Relaxed structures from a DFT study of these cases:
- trichloro(cyclopentadienyl)hafnium adsorbed on a full inhibitor layer of aniline (bound by aniline → C6H6N* + ½ H2; 5.4 per nm²) on bare Cu(111)
- the reaction [C6H6N]* + HfCpCl3 → Cl* + [C6H6N]Hf(C5H5)Cl2 (HfCpCl3 = trichloro(cyclopentadienyl)hafnium) at a full inhibitor layer of aniline (bound by aniline → C6H6N* + ½ H2; 5.4 per nm²) on bare Cu(111)
- the reaction HfCpCl3 → HfCl3* + C5H5* (HfCpCl3 = trichloro(cyclopentadienyl)hafnium) at a full inhibitor layer of aniline (bound by aniline → C6H6N* + ½ H2; 5.4 per nm²) on bare Cu(111)
- trichloro(cyclopentadienyl)hafnium adsorbed on a full inhibitor layer of aniline (bound by aniline → C6H6N* + ½ H2; 5.4 per nm²), less one molecule per cell, on bare Cu(111)
- the reaction HfCpCl3 → Hf(C5H5)Cl2* + Cl* (HfCpCl3 = trichloro(cyclopentadienyl)hafnium) at a full inhibitor layer of aniline (bound by aniline → C6H6N* + ½ H2; 5.4 per nm²), less one molecule per cell, on bare Cu(111)
- the reaction HfCpCl3 → HfCl3* + C5H5* (HfCpCl3 = trichloro(cyclopentadienyl)hafnium) at a full inhibitor layer of aniline (bound by aniline → C6H6N* + ½ H2; 5.4 per nm²), less one molecule per cell, on bare Cu(111)
- the reaction [C6H6N]* + HfCpCl3 → Cl* + [C6H6N]Hf(C5H5)Cl2 (HfCpCl3 = trichloro(cyclopentadienyl)hafnium) at a full inhibitor layer of aniline (bound by aniline → C6H6N* + ½ H2; 5.4 per nm²), less one molecule per cell, on bare Cu(111)

They can include metastable forms and reference structures, such as a clean host or a free molecule. Learned potentials proposed many of the starting structures, and made any amorphous part.

A slab (C42ClCu108H42N7), relaxed in r2SCAN+rVV10 with the first 54 atoms held:
200
Lattice="13.0813 0 0 -6.5407 11.3288 0 0 0 32.5" pbc="T T F"
Cu 2.907 0 6
Cu 7.267 0 6
Cu 11.628 0 6
Cu 0.727 1.259 6
Cu 5.087 1.259 6
Cu 9.448 1.259 6
Cu -1.454 2.518 6
Cu 2.907 2.518 6
Cu 7.267 2.518 6
Cu 0.727 3.776 6
Cu 5.087 3.776 6
Cu 9.448 3.776 6
Cu -1.454 5.035 6
Cu 2.907 5.035 6
Cu 7.267 5.035 6
Cu -3.634 6.294 6
Cu 0.727 6.294 6
Cu 5.087 6.294 6
Cu -1.454 7.553 6
Cu 2.907 7.553 6
Cu 7.267 7.553 6
Cu -3.634 8.811 6
Cu 0.727 8.811 6
Cu 5.087 8.811 6
Cu -5.814 10.07 6
Cu -1.453 10.07 6
Cu 2.907 10.07 6
Cu 1.454 0 8.056
Cu 5.814 0 8.056
Cu 10.174 0 8.056
Cu -0.727 1.259 8.056
Cu 3.634 1.259 8.056
Cu 7.994 1.259 8.056
Cu 1.454 2.518 8.056
Cu 5.814 2.518 8.056
Cu 10.174 2.518 8.056
Cu -0.727 3.776 8.056
Cu 3.634 3.776 8.056
Cu 7.994 3.776 8.056
Cu -2.907 5.035 8.056
Cu 1.454 5.035 8.056
Cu 5.814 5.035 8.056
Cu -0.727 6.294 8.056
Cu 3.634 6.294 8.056
Cu 7.994 6.294 8.056
Cu -2.907 7.553 8.056
Cu 1.454 7.553 8.056
Cu 5.814 7.553 8.056
Cu -5.087 8.811 8.056
Cu -0.727 8.811 8.056
Cu 3.634 8.811 8.056
Cu -2.907 10.07 8.056
Cu 1.454 10.07 8.056
Cu 5.814 10.07 8.056
Cu -0.024 10.079 10.039
Cu 8.696 0.009 10.067
Cu 6.517 1.241 10.072
Cu 10.905 1.25 10.092
Cu 4.353 2.501 10.105
Cu 8.725 2.526 10.095
Cu 10.902 3.743 10.102
Cu 2.18 3.752 10.076
Cu 6.506 3.765 10.108
Cu 0.011 5.037 10.072
Cu 4.362 5.015 10.077
Cu -2.205 6.303 10.124
Cu 2.152 6.318 10.113
Cu 6.562 6.282 10.111
Cu 4.342 7.535 10.104
Cu 8.713 7.526 10.09
Cu -0.014 7.554 10.119
Cu -2.133 8.788 10.114
Cu 2.15 8.793 10.086
Cu 4.378 10.024 10.076
Cu -4.359 10.071 10.08
Cu -6.522 11.32 10.095
Cu 2.186 1.265 10.163
Cu -0.014 2.469 10.17
Cu 8.761 5.002 10.156
Cu 6.517 8.744 10.171
Cu -2.225 11.287 10.159
Cu -1.437 5.002 12.018
Cu 2.879 5.114 12.016
Cu -3.572 8.844 11.979
Cu 2.891 10.118 11.992
Cu 5.082 1.234 12.07
Cu 9.424 1.215 12.077
Cu 7.266 2.499 12.075
Cu 0.745 3.79 12.075
Cu 7.277 4.953 12.102
Cu 5.118 6.252 12.071
Cu 0.682 8.937 12.082
Cu 7.248 10 12.073
Cu 5.101 11.291 12.052
Cu 7.26 0.056 12.163
Cu -1.426 2.486 12.249
Cu 2.947 2.567 12.176
Cu 5.102 3.788 12.236
Cu 9.462 6.248 12.242
Cu 0.748 6.326 12.221
Cu -1.468 7.459 12.233
Cu 2.882 7.592 12.183
Cu 0.722 1.254 12.282
Cu 9.459 3.697 12.294
Cu 7.303 7.466 12.28
Cu 5.109 8.757 12.294
Cu -3.711 11.317 12.253
H -1.411 10.156 12.711
N -0.498 10.203 13.17
N 3.884 3.43 13.781
N -0.215 6.981 13.807
N 8.617 7.14 13.823
N 3.818 8.4 13.777
N 1.843 0.657 13.91
N 10.676 3.077 13.866
H 10.639 0.374 14.043
H 3.27 4.204 14.041
H -3.987 8.022 14.012
H 3.337 9.263 14.03
H -0.054 7.947 14.092
H 7.446 9.459 14.059
H -2.096 3.983 14.217
H 2.317 1.488 14.259
H 6.224 2.171 14.259
H 0.456 4.399 14.318
H 7.567 4.696 14.381
H 5.557 6.458 14.5
H -2.827 10.298 14.475
C -0.676 10.216 14.557
C 3.752 7.566 14.916
C 7.222 10.081 14.929
C 1.182 0.068 14.986
C 10.354 0.893 14.961
C 10.38 2.294 14.992
C 4.327 2.879 15.001
C -0.377 6.262 15.011
H 1.414 10.288 14.972
C 5.572 2.257 15.13
C 8.435 6.547 15.084
C -1.958 10.234 15.127
C 0.018 4.93 15.164
C 4.718 6.593 15.184
C 7.877 5.278 15.252
C 0.426 10.202 15.412
H 1.914 8.429 15.601
C 2.709 7.736 15.833
H 6.148 8.502 15.881
H -1.231 7.945 16.018
C 6.511 9.519 15.967
H 3.531 10.397 16.047
C 10.054 0.152 16.095
C 3.536 3.02 16.148
H 2.591 3.551 16.068
C -0.897 6.924 16.129
H -3.797 8.229 16.116
C 0.973 0.776 16.174
C 10.141 2.917 16.226
C 8.829 7.252 16.233
H 1.387 1.769 16.263
H 10.181 3.996 16.284
C 6.024 1.837 16.37
C -0.1 4.298 16.397
C 4.657 5.863 16.365
H 7.014 1.408 16.451
H 0.172 3.255 16.483
C 7.723 4.747 16.523
C -2.114 10.205 16.501
H 7.298 3.76 16.628
H 5.423 5.131 16.571
C 0.26 10.118 16.788
H -3.109 10.247 16.934
C 2.659 7.013 17.013
C 6.242 10.255 17.14
C 0.222 0.243 17.23
C 9.791 0.786 17.304
C 3.645 6.079 17.293
C -1.012 10.115 17.346
C 9.848 2.175 17.358
C 3.978 2.567 17.382
C -0.983 6.3 17.362
H 1.136 10.08 17.425
C 5.233 1.985 17.504
C -0.582 4.978 17.508
C 8.659 6.722 17.501
C 8.102 5.458 17.654
H 1.833 7.172 17.697
H 5.506 9.89 17.85
H -0.085 0.901 18.039
H 9.574 0.206 18.194
H 3.621 5.504 18.21
H -1.382 6.854 18.205
H 3.347 2.686 18.256
H 9.657 2.695 18.291
Cu -5.174 10.211 18.281
H -4.112 7.303 18.362
H -1.164 10.065 18.416
H 5.589 1.646 18.468
H -0.664 4.476 18.464
H 7.963 5.031 18.641
Cl -3.73 9.73 19.699

A molecule (C11Cl2H11HfN), relaxed in r2SCAN+rVV10:
26
C11Cl2H11HfN
N 1.279 0.433 -0.68
C 1.475 -0.485 0.346
C 0.729 -1.671 0.373
C 0.884 -2.579 1.41
C 1.796 -2.338 2.432
C 2.558 -1.176 2.399
C 2.401 -0.256 1.373
H 2.041 1.104 -0.726
H 0.056 -1.89 -0.449
H 0.299 -3.491 1.409
H 1.919 -3.052 3.236
H 3.28 -0.979 3.183
H 2.991 0.654 1.362
Hf -0.304 0.973 -1.838
C -2.454 2.193 -1.446
C -2.796 0.844 -1.681
C -2.267 0.068 -0.618
C -1.601 0.939 0.273
C -1.706 2.252 -0.244
H -2.681 3.029 -2.089
H -3.336 0.462 -2.533
H -2.347 -1.004 -0.52
H -1.073 0.645 1.168
H -1.275 3.142 0.189
Cl -0.424 -0.719 -3.472
Cl 0.556 2.901 -2.856

A slab (C47Cl3Cu108H47HfN7), relaxed in r2SCAN+rVV10 with the first 54 atoms held:
213
Lattice="13.0813 0 0 -6.5407 11.3288 0 0 0 30" pbc="T T F"
Cu 2.907 0 6
Cu 7.267 0 6
Cu 11.628 0 6
Cu 0.727 1.259 6
Cu 5.087 1.259 6
Cu 9.448 1.259 6
Cu -1.454 2.518 6
Cu 2.907 2.518 6
Cu 7.267 2.518 6
Cu 0.727 3.776 6
Cu 5.087 3.776 6
Cu 9.448 3.776 6
Cu -1.454 5.035 6
Cu 2.907 5.035 6
Cu 7.267 5.035 6
Cu -3.634 6.294 6
Cu 0.727 6.294 6
Cu 5.087 6.294 6
Cu -1.454 7.553 6
Cu 2.907 7.553 6
Cu 7.267 7.553 6
Cu -3.634 8.811 6
Cu 0.727 8.811 6
Cu 5.087 8.811 6
Cu -5.814 10.07 6
Cu -1.453 10.07 6
Cu 2.907 10.07 6
Cu 1.454 0 8.056
Cu 5.814 0 8.056
Cu 10.174 0 8.056
Cu -0.727 1.259 8.056
Cu 3.634 1.259 8.056
Cu 7.994 1.259 8.056
Cu 1.454 2.518 8.056
Cu 5.814 2.518 8.056
Cu 10.174 2.518 8.056
Cu -0.727 3.776 8.056
Cu 3.634 3.776 8.056
Cu 7.994 3.776 8.056
Cu -2.907 5.035 8.056
Cu 1.454 5.035 8.056
Cu 5.814 5.035 8.056
Cu -0.727 6.294 8.056
Cu 3.634 6.294 8.056
Cu 7.994 6.294 8.056
Cu -2.907 7.553 8.056
Cu 1.454 7.553 8.056
Cu 5.814 7.553 8.056
Cu -5.087 8.811 8.056
Cu -0.727 8.811 8.056
Cu 3.634 8.811 8.056
Cu -2.907 10.07 8.056
Cu 1.454 10.07 8.056
Cu 5.814 10.07 8.056
Cu 6.538 1.204 10.1
Cu 10.893 1.228 10.068
Cu 2.173 1.278 10.12
Cu -0.005 2.482 10.102
Cu 4.351 2.496 10.086
Cu 8.713 2.516 10.063
Cu 2.173 3.774 10.107
Cu 6.49 3.751 10.093
Cu 10.904 3.762 10.069
Cu 4.315 5 10.131
Cu 8.732 5.039 10.088
Cu 0.009 5.058 10.087
Cu -2.209 6.293 10.106
Cu 2.187 6.311 10.136
Cu 6.55 6.283 10.084
Cu 4.355 7.537 10.09
Cu -2.182 8.799 10.082
Cu 2.173 8.795 10.111
Cu 4.386 10.026 10.09
Cu -4.362 10.058 10.115
Cu -6.524 11.317 10.1
Cu -2.225 11.305 10.128
Cu 2.151 11.321 10.072
Cu -4.358 7.565 10.153
Cu 0.031 7.556 10.162
Cu 6.526 8.744 10.171
Cu -0.024 10.049 10.154
Cu 7.257 4.944 12.034
Cu 5.104 6.227 12.043
Cu 2.943 10.137 12.012
Cu 5.104 1.211 12.072
Cu 9.453 1.272 12.082
Cu 7.284 2.471 12.056
Cu 11.594 2.488 12.098
Cu 0.67 3.738 12.057
Cu 9.465 3.742 12.095
Cu -1.478 5.006 12.069
Cu -1.425 7.514 12.08
Cu 7.227 10.001 12.084
Cu 5.082 11.32 12.088
Cu 2.792 0.091 12.173
Cu 0.662 1.269 12.243
Cu 2.953 2.579 12.152
Cu 5.111 3.737 12.237
Cu 2.794 5.096 12.186
Cu -3.601 6.277 12.224
Cu 2.989 7.601 12.177
Cu -3.59 8.832 12.177
Cu -1.495 10.051 12.166
Cu 7.276 0.004 12.259
Cu 0.695 6.315 12.256
Cu 7.291 7.42 12.275
Cu 0.794 8.833 12.258
Cu 5.13 8.765 12.288
N 1.785 0.768 13.843
N 3.983 3.27 13.811
H 8.176 4.129 13.805
N -2.612 9.634 13.795
N 1.669 5.769 13.898
N 8.467 6.828 13.879
N 3.991 8.197 13.856
N 0.766 10.17 13.873
H -0.446 4.071 13.953
H 5.366 5.824 14.03
H -5.424 9.496 13.989
H -3.065 10.519 14.029
H 3.383 4.042 14.105
H 9.549 0.345 14.166
H 2.195 1.627 14.201
H 6.268 1.863 14.247
H 2.283 6.506 14.239
H 3.538 9.046 14.19
H -0.163 9.888 14.184
H -1.49 7.198 14.251
H -4.328 7.731 14.25
C 8.412 4.547 14.793
C 1.187 0.107 14.928
C -0.011 4.297 14.932
C -5.682 10.079 14.879
C 4.4 2.636 14.999
C 1.074 5.178 15.022
C 8.505 5.934 14.958
C 5.056 6.269 14.982
C 4.365 7.484 15.009
C -2.266 9.064 15.029
C 1.513 10.381 15.04
C 5.605 1.935 15.11
C -1.685 7.796 15.145
C 2.649 11.203 15.083
H 8.577 2.598 15.651
C 8.616 3.665 15.841
H -1.461 3.094 15.937
H 6.652 8.358 15.903
C 6.866 9.417 15.974
C 0.936 0.788 16.128
H 2.699 3.346 16.094
C -0.603 3.746 16.059
H 5.953 4.674 16.093
H -2.959 10.776 16.145
H 1.156 1.843 16.19
C 3.617 2.775 16.153
C 5.405 5.607 16.152
H 0.22 9.155 16.244
C -2.522 9.784 16.211
C 9.835 0.152 16.283
H 10.719 0.782 16.279
C 6.013 1.421 16.333
C 1.549 5.477 16.312
C 8.711 6.406 16.263
C 4.046 8.011 16.268
H 3.54 8.961 16.32
C 1.077 9.815 16.252
H 6.969 0.923 16.403
H 2.388 6.153 16.421
C -1.399 7.259 16.39
H -4.308 7.475 16.437
H -0.996 6.26 16.452
C 8.884 4.152 17.114
C 0.407 0.128 17.226
C 6.64 10.102 17.162
C -0.118 4.046 17.329
C 8.901 5.529 17.317
C 4.018 2.245 17.369
C 0.965 4.915 17.438
C 5.072 6.142 17.392
C 4.393 7.354 17.438
C 1.703 10.117 17.449
C 5.225 1.564 17.47
C -2.222 9.245 17.452
C 2.817 10.956 17.48
C -1.659 7.977 17.553
H 9.1 3.47 17.927
H 6.228 9.583 18.019
H 0.23 0.687 18.139
H 3.383 2.378 18.238
H -0.587 3.625 18.211
H 5.346 5.618 18.3
H 9.105 5.931 18.303
H -2.434 9.827 18.342
H 5.553 1.153 18.417
H 1.357 5.172 18.417
H 4.127 7.802 18.389
H 1.321 9.675 18.363
H 3.328 11.175 18.41
H -1.438 7.54 18.52
H 8.16 1.634 18.89
H 7.448 4.102 19.666
C 7.943 1.948 19.901
Cl 11.296 1.471 20.113
C 7.563 3.245 20.313
Cl -2.704 4.988 20.655
H 8.294 0.083 21.069
C 8.007 1.124 21.053
Hf 9.8 2.821 21.305
C 7.397 3.226 21.721
C 7.66 1.911 22.176
H 7.136 4.072 22.34
H 7.64 1.579 23.202
Cl 10.534 2.679 23.516

A slab (C47Cl3Cu108H47HfN7), relaxed in r2SCAN+rVV10 with the first 54 atoms held:
213
Lattice="13.0813 0 0 -6.5407 11.3288 0 0 0 30" pbc="T T F"
Cu 2.907 0 6
Cu 7.267 0 6
Cu 11.628 0 6
Cu 0.727 1.259 6
Cu 5.087 1.259 6
Cu 9.448 1.259 6
Cu -1.454 2.518 6
Cu 2.907 2.518 6
Cu 7.267 2.518 6
Cu 0.727 3.776 6
Cu 5.087 3.776 6
Cu 9.448 3.776 6
Cu -1.454 5.035 6
Cu 2.907 5.035 6
Cu 7.267 5.035 6
Cu -3.634 6.294 6
Cu 0.727 6.294 6
Cu 5.087 6.294 6
Cu -1.454 7.553 6
Cu 2.907 7.553 6
Cu 7.267 7.553 6
Cu -3.634 8.811 6
Cu 0.727 8.811 6
Cu 5.087 8.811 6
Cu -5.814 10.07 6
Cu -1.453 10.07 6
Cu 2.907 10.07 6
Cu 1.454 0 8.056
Cu 5.814 0 8.056
Cu 10.174 0 8.056
Cu -0.727 1.259 8.056
Cu 3.634 1.259 8.056
Cu 7.994 1.259 8.056
Cu 1.454 2.518 8.056
Cu 5.814 2.518 8.056
Cu 10.174 2.518 8.056
Cu -0.727 3.776 8.056
Cu 3.634 3.776 8.056
Cu 7.994 3.776 8.056
Cu -2.907 5.035 8.056
Cu 1.454 5.035 8.056
Cu 5.814 5.035 8.056
Cu -0.727 6.294 8.056
Cu 3.634 6.294 8.056
Cu 7.994 6.294 8.056
Cu -2.907 7.553 8.056
Cu 1.454 7.553 8.056
Cu 5.814 7.553 8.056
Cu -5.087 8.811 8.056
Cu -0.727 8.811 8.056
Cu 3.634 8.811 8.056
Cu -2.907 10.07 8.056
Cu 1.454 10.07 8.056
Cu 5.814 10.07 8.056
Cu 6.537 1.208 10.102
Cu 10.887 1.222 10.063
Cu 2.175 1.268 10.125
Cu -0.004 2.475 10.099
Cu 4.363 2.494 10.083
Cu 8.705 2.505 10.063
Cu 2.176 3.763 10.104
Cu 10.897 3.751 10.069
Cu 0.01 5.045 10.087
Cu 4.313 4.991 10.124
Cu 8.709 5.018 10.11
Cu -2.212 6.268 10.11
Cu 2.182 6.302 10.127
Cu 6.547 6.25 10.065
Cu -4.331 7.539 10.122
Cu 4.354 7.533 10.084
Cu -2.185 8.786 10.088
Cu 2.162 8.784 10.109
Cu 6.502 8.792 10.086
Cu -4.357 10.043 10.122
Cu 4.364 10.029 10.088
Cu -6.526 11.322 10.098
Cu -2.229 11.295 10.125
Cu 2.138 11.312 10.071
Cu 6.512 3.783 10.16
Cu 0.023 7.546 10.161
Cu -0.036 10.043 10.155
Cu 5.116 6.227 12.021
Cu 7.238 7.55 12.002
Cu 2.925 10.118 12.016
Cu 5.1 1.191 12.065
Cu 9.444 1.244 12.073
Cu 7.285 2.466 12.076
Cu 11.602 2.464 12.094
Cu 0.68 3.714 12.057
Cu 9.475 3.689 12.089
Cu -1.465 4.973 12.072
Cu -1.446 7.475 12.083
Cu 7.21 10.006 12.074
Cu 5.071 11.312 12.085
Cu 2.79 0.06 12.181
Cu 2.96 2.558 12.15
Cu 5.117 3.733 12.235
Cu 2.802 5.085 12.175
Cu 9.473 6.217 12.245
Cu 0.694 6.295 12.249
Cu 2.982 7.591 12.167
Cu -3.64 8.738 12.229
Cu -1.539 10.015 12.167
Cu 0.665 1.242 12.255
Cu 7.3 4.978 12.251
Cu 0.769 8.813 12.254
Cu 5.101 8.773 12.273
Cu 0.717 11.31 12.266
N 3.981 3.255 13.799
N 8.242 5.859 13.803
N -2.639 9.554 13.795
N 1.775 0.693 13.859
N 1.701 5.764 13.874
N 3.999 8.15 13.857
N 0.74 10.126 13.876
H -0.336 3.973 13.967
H 5.358 5.769 13.958
H -5.407 9.398 14.021
H -3.104 10.43 14.037
H 9.622 0.142 14.086
H 3.375 4.016 14.108
H 7.836 6.761 14.052
H 2.186 1.551 14.219
H 6.317 1.944 14.202
H 2.296 6.521 14.204
H -1.541 7.102 14.224
H 3.54 8.988 14.213
H -0.193 9.878 14.202
H 8.704 3.245 14.252
C 0.106 4.222 14.938
C 5.096 6.211 14.924
C -5.659 9.985 14.91
C 1.199 0.018 14.951
C 4.417 2.606 14.972
C 1.145 5.156 15.009
C 8.606 5.257 15.021
C 4.405 7.423 14.988
C -2.289 8.971 15.022
C 1.523 10.304 15.023
C 2.718 11.038 15.022
C 5.649 1.952 15.064
C 8.835 3.883 15.128
C -1.715 7.7 15.124
H -1.258 2.949 15.975
H 6.024 4.594 15.977
H 6.701 8.268 15.964
C 6.915 9.327 16.021
H 10.904 0.493 16.146
C 3.63 2.684 16.129
H 2.696 3.231 16.089
C -0.437 3.649 16.078
C 5.482 5.528 16.07
H 8.559 7.112 16.109
C 0.967 0.695 16.156
H 1.185 1.75 16.213
C 8.707 6.04 16.179
C -2.525 9.687 16.209
H -2.956 10.682 16.153
C 3.427 11.275 16.193
H 7.057 0.958 16.321
C 6.078 1.412 16.268
C 9.17 3.317 16.348
C 1.622 5.489 16.288
C 4.105 7.915 16.266
H 3.576 8.848 16.35
H 0.178 9.2 16.292
C 1.083 9.792 16.258
H 9.335 2.249 16.408
H -1.009 6.155 16.413
H 2.426 6.207 16.38
C -1.408 7.156 16.36
C 6.706 10.01 17.212
C 0.465 0.038 17.268
C 4.049 2.122 17.325
C 0.048 3.984 17.339
C 5.182 6.039 17.328
C 5.278 1.478 17.403
C 1.085 4.909 17.427
C 9.033 5.47 17.397
C 4.489 7.24 17.413
C -2.213 9.139 17.443
C 1.765 10.073 17.431
C 2.942 10.822 17.415
C 9.279 4.106 17.486
C -1.65 7.87 17.529
H 6.316 9.489 18.077
H 0.302 0.599 18.182
H 3.41 2.199 18.198
H -0.387 3.544 18.228
H 5.485 5.502 18.219
H 5.615 1.04 18.334
H 9.12 6.101 18.274
H -2.412 9.716 18.339
H 3.495 11.022 18.326
H 9.581 3.667 18.428
H 1.482 5.192 18.396
H 4.236 7.663 18.38
H 1.374 9.681 18.364
H -1.415 7.429 18.491
H 8.233 1.576 18.679
C 7.905 1.699 19.701
H 7.133 3.78 19.72
Cl 11.245 1.691 20.057
C 7.319 2.859 20.252
H 1.897 11.072 20.628
C 8.005 0.728 20.729
Cl 9.749 4.903 21.172
Hf 9.515 2.586 21.365
C 7.06 2.61 21.623
C 7.474 1.287 21.914
H 6.642 3.313 22.329
H 7.432 0.807 22.879
Cl 10.161 2.127 23.559

A slab (C42Cu108H42N7), relaxed in r2SCAN+rVV10 with the first 54 atoms held:
199
Lattice="13.0813 0 0 -6.5407 11.3288 0 0 0 27.5" pbc="T T F"
Cu 2.907 0 6
Cu 7.267 0 6
Cu 11.628 0 6
Cu 0.727 1.259 6
Cu 5.087 1.259 6
Cu 9.448 1.259 6
Cu -1.454 2.518 6
Cu 2.907 2.518 6
Cu 7.267 2.518 6
Cu 0.727 3.776 6
Cu 5.087 3.776 6
Cu 9.448 3.776 6
Cu -1.454 5.035 6
Cu 2.907 5.035 6
Cu 7.267 5.035 6
Cu -3.634 6.294 6
Cu 0.727 6.294 6
Cu 5.087 6.294 6
Cu -1.454 7.553 6
Cu 2.907 7.553 6
Cu 7.267 7.553 6
Cu -3.634 8.811 6
Cu 0.727 8.811 6
Cu 5.087 8.811 6
Cu -5.814 10.07 6
Cu -1.453 10.07 6
Cu 2.907 10.07 6
Cu 1.454 0 8.055
Cu 5.814 0 8.055
Cu 10.174 0 8.055
Cu -0.727 1.259 8.055
Cu 3.634 1.259 8.055
Cu 7.994 1.259 8.055
Cu 1.454 2.518 8.055
Cu 5.814 2.518 8.055
Cu 10.174 2.518 8.055
Cu -0.727 3.776 8.055
Cu 3.634 3.776 8.055
Cu 7.994 3.776 8.055
Cu -2.907 5.035 8.055
Cu 1.454 5.035 8.055
Cu 5.814 5.035 8.055
Cu -0.727 6.294 8.055
Cu 3.634 6.294 8.055
Cu 7.994 6.294 8.055
Cu -2.907 7.553 8.055
Cu 1.454 7.553 8.055
Cu 5.814 7.553 8.055
Cu -5.087 8.811 8.055
Cu -0.727 8.811 8.055
Cu 3.634 8.811 8.055
Cu -2.907 10.07 8.055
Cu 1.454 10.07 8.055
Cu 5.814 10.07 8.055
Cu 0.018 0.001 10.096
Cu 6.539 1.215 10.107
Cu 10.891 1.23 10.062
Cu 2.18 1.274 10.128
Cu 0.002 2.483 10.101
Cu 4.368 2.502 10.086
Cu 8.707 2.514 10.062
Cu 2.182 3.769 10.104
Cu 10.901 3.76 10.068
Cu 4.318 5.001 10.132
Cu 8.711 5.028 10.113
Cu 0.014 5.052 10.087
Cu -2.208 6.278 10.113
Cu 2.187 6.309 10.132
Cu 6.549 6.259 10.068
Cu -4.325 7.547 10.123
Cu 4.358 7.539 10.089
Cu -2.179 8.796 10.089
Cu 2.167 8.79 10.11
Cu 6.505 8.797 10.088
Cu 4.369 10.036 10.087
Cu -4.353 10.051 10.121
Cu -2.221 11.304 10.132
Cu 2.141 11.318 10.071
Cu 6.516 3.793 10.169
Cu 0.028 7.553 10.166
Cu -0.03 10.05 10.16
Cu 5.126 6.234 12.033
Cu 7.251 7.554 12
Cu 2.931 10.123 12.011
Cu 5.104 1.198 12.076
Cu 9.45 1.251 12.069
Cu 7.293 2.475 12.079
Cu 11.608 2.471 12.094
Cu 0.687 3.719 12.056
Cu 9.482 3.696 12.087
Cu -1.46 4.979 12.073
Cu -1.44 7.485 12.085
Cu 7.214 10.013 12.071
Cu 5.077 11.317 12.083
Cu 2.797 0.062 12.18
Cu 2.963 2.56 12.151
Cu 5.121 3.74 12.243
Cu 2.809 5.087 12.178
Cu 9.485 6.223 12.25
Cu 2.986 7.593 12.17
Cu -3.634 8.747 12.231
Cu -1.527 10.022 12.17
Cu 0.67 1.247 12.258
Cu 7.31 4.987 12.266
Cu 0.697 6.301 12.25
Cu 0.776 8.819 12.262
Cu 5.108 8.778 12.283
Cu 0.724 11.318 12.266
N 3.975 3.252 13.803
N 8.272 5.864 13.818
N -2.633 9.567 13.794
N 1.785 0.699 13.861
N 1.703 5.755 13.874
N 3.991 8.154 13.861
N 0.749 10.133 13.876
H -0.336 3.964 13.956
H 5.337 5.766 13.974
H -5.409 9.407 14.015
H -3.092 10.447 14.034
H 9.645 0.128 14.072
H 3.365 4.011 14.111
H 7.878 6.774 14.061
H 2.197 1.557 14.22
H 6.305 1.928 14.186
H 2.302 6.507 14.206
H -1.576 7.1 14.231
H 3.535 8.994 14.213
H -0.185 9.891 14.204
H 8.73 3.244 14.271
C 0.095 4.221 14.93
C 5.078 6.215 14.938
C -5.656 9.993 14.906
C 1.21 0.024 14.952
C 4.42 2.611 14.977
C 1.137 5.153 15.006
C 8.608 5.256 15.041
C 4.39 7.429 14.997
C -2.29 8.984 15.023
C 1.533 10.318 15.023
C 2.733 11.044 15.013
C 5.651 1.954 15.059
C -1.736 7.705 15.129
C 8.822 3.88 15.154
H 6.689 8.276 15.949
H -1.289 2.963 15.958
H 6.007 4.604 15.999
C 6.914 9.333 16.013
H 10.917 0.515 16.126
C 3.652 2.707 16.145
H 2.716 3.252 16.111
C -0.464 3.657 16.066
C 5.465 5.538 16.087
H 8.555 7.108 16.136
H -2.926 10.712 16.148
C 0.987 0.697 16.162
H 1.214 1.75 16.226
C 8.678 6.033 16.206
C -2.514 9.709 16.207
C 3.438 11.301 16.182
H 7.084 0.989 16.312
C 6.103 1.44 16.265
C 1.601 5.491 16.288
C 4.09 7.929 16.272
H 0.18 9.24 16.303
C 1.088 9.828 16.264
C 9.066 3.302 16.391
H -1.048 6.155 16.422
H 2.405 6.21 16.385
C -1.435 7.162 16.367
H 3.562 8.863 16.353
H 9.193 2.23 16.455
C 6.712 10.01 17.209
C 0.483 0.035 17.271
C 4.097 2.175 17.345
C 0.012 3.996 17.329
C 5.169 6.056 17.344
C 5.331 1.539 17.416
C 1.052 4.917 17.424
C 8.915 5.45 17.439
C 4.475 7.258 17.422
C -2.21 9.161 17.443
C 1.765 10.129 17.435
C 2.942 10.877 17.411
C 9.105 4.077 17.544
C -1.666 7.884 17.534
H 6.319 9.485 18.071
H 0.332 0.591 18.191
H 3.477 2.277 18.229
H -0.435 3.565 18.217
H 5.478 5.525 18.236
H 8.954 6.08 18.32
H -2.397 9.746 18.337
H 3.48 11.1 18.325
H 5.698 1.137 18.353
H 1.44 5.206 18.395
H 4.223 7.687 18.386
H 1.371 9.761 18.376
H 9.275 3.613 18.508
H -1.433 7.446 18.497
